Relaxed structures: Pm-3m ZrIr3(111) on Pm-3m TiIr3(111)

1 cell of ZrIr3(111) on 1 of TiIr3(111), with [01-1] along [10-1]; the film is strained by −2.6% and −2.6% in the plane and +1.3% along its normal. The learned potential PET-MAD placed the film on the substrate, for up to three pairs of terminations. DFT then relaxed up to 6 Å on each side of the interface, with the rest of the substrate held and the rest of the film rigid, and the same atoms of each slab alone.

The interface (36 Ir, 6 Ti and 6 Zr atoms), relaxed in r2SCAN+rVV10:
48
Lattice="5.4317 0 0 -2.7159 4.704 0 0 0 38.4" pbc="T T F"
Ir -0.001 1.583 6.826
Ir -1.341 3.908 6.827
Ir 1.342 3.908 6.826
Ti 2.719 1.567 6.924
Ti -0.005 3.139 8.942
Ir 1.356 0.784 8.998
Ir 4.077 0.782 8.998
Ir 2.717 3.139 8.997
Ti 0 0 11.217
Ir 2.716 0 11.217
Ir -1.358 2.352 11.217
Ir 1.358 2.352 11.217
Ir 0.001 1.565 13.426
Ti 2.715 1.568 13.437
Ir -1.363 3.922 13.43
Ir 1.36 3.92 13.426
Ir 1.359 0.78 15.65
Ir 4.073 0.783 15.647
Ti 0.003 3.132 15.637
Ir 2.718 3.135 15.65
Ir -1.341 2.357 17.846
Ir 1.343 2.358 17.845
Ir 0.002 4.684 17.846
Ti -2.713 4.7 17.898
Ir 0.004 1.547 20.105
Ir -1.365 3.92 20.104
Ir 1.375 3.922 20.105
Zr 2.719 1.563 20.152
Ir 1.363 0.776 22.43
Ir 4.082 0.776 22.43
Zr 0.006 3.129 22.43
Ir 2.722 3.13 22.43
Ir -1.346 2.341 24.736
Ir 1.369 2.341 24.734
Zr -2.705 4.693 24.736
Ir 0.011 4.693 24.736
Ir 0.014 1.556 27.043
Zr 2.731 1.555 27.043
Ir -1.343 3.906 27.043
Ir 1.373 3.907 27.043
Ir 1.372 0.771 29.337
Ir 4.091 0.77 29.337
Ir 2.729 3.127 29.337
Zr 0.012 3.123 29.35
Ir -1.337 2.341 31.587
Ir 1.372 2.341 31.585
Zr -2.7 4.693 31.602
Ir 0.018 4.687 31.586

The strained slab of Pm-3m ZrIr3(111) alone (18 Ir and 6 Zr atoms), relaxed in r2SCAN+rVV10:
24
Lattice="5.4317 0 0 -2.7159 4.704 0 0 0 25.6" pbc="T T F"
Zr 2.705 1.566 6.962
Ir -0.014 1.594 7.106
Ir -1.366 3.916 7.11
Ir 1.321 3.907 7.106
Ir 1.361 0.793 9.321
Ir 4.048 0.791 9.322
Ir 2.703 3.118 9.321
Zr -0.014 3.136 9.362
Ir 2.708 0.001 11.637
Ir 1.352 2.348 11.637
Ir 4.062 2.347 11.637
Zr 2.707 4.701 11.639
Ir -0.005 1.564 13.943
Zr 2.711 1.563 13.943
Ir -1.362 3.914 13.943
Ir 1.354 3.914 13.943
Ir 1.352 0.778 16.237
Ir 4.071 0.778 16.237
Ir 2.71 3.135 16.237
Zr -0.007 3.13 16.25
Ir -1.356 2.349 18.487
Ir 1.353 2.349 18.486
Ir -0.002 4.694 18.487
Zr 2.712 4.701 18.502
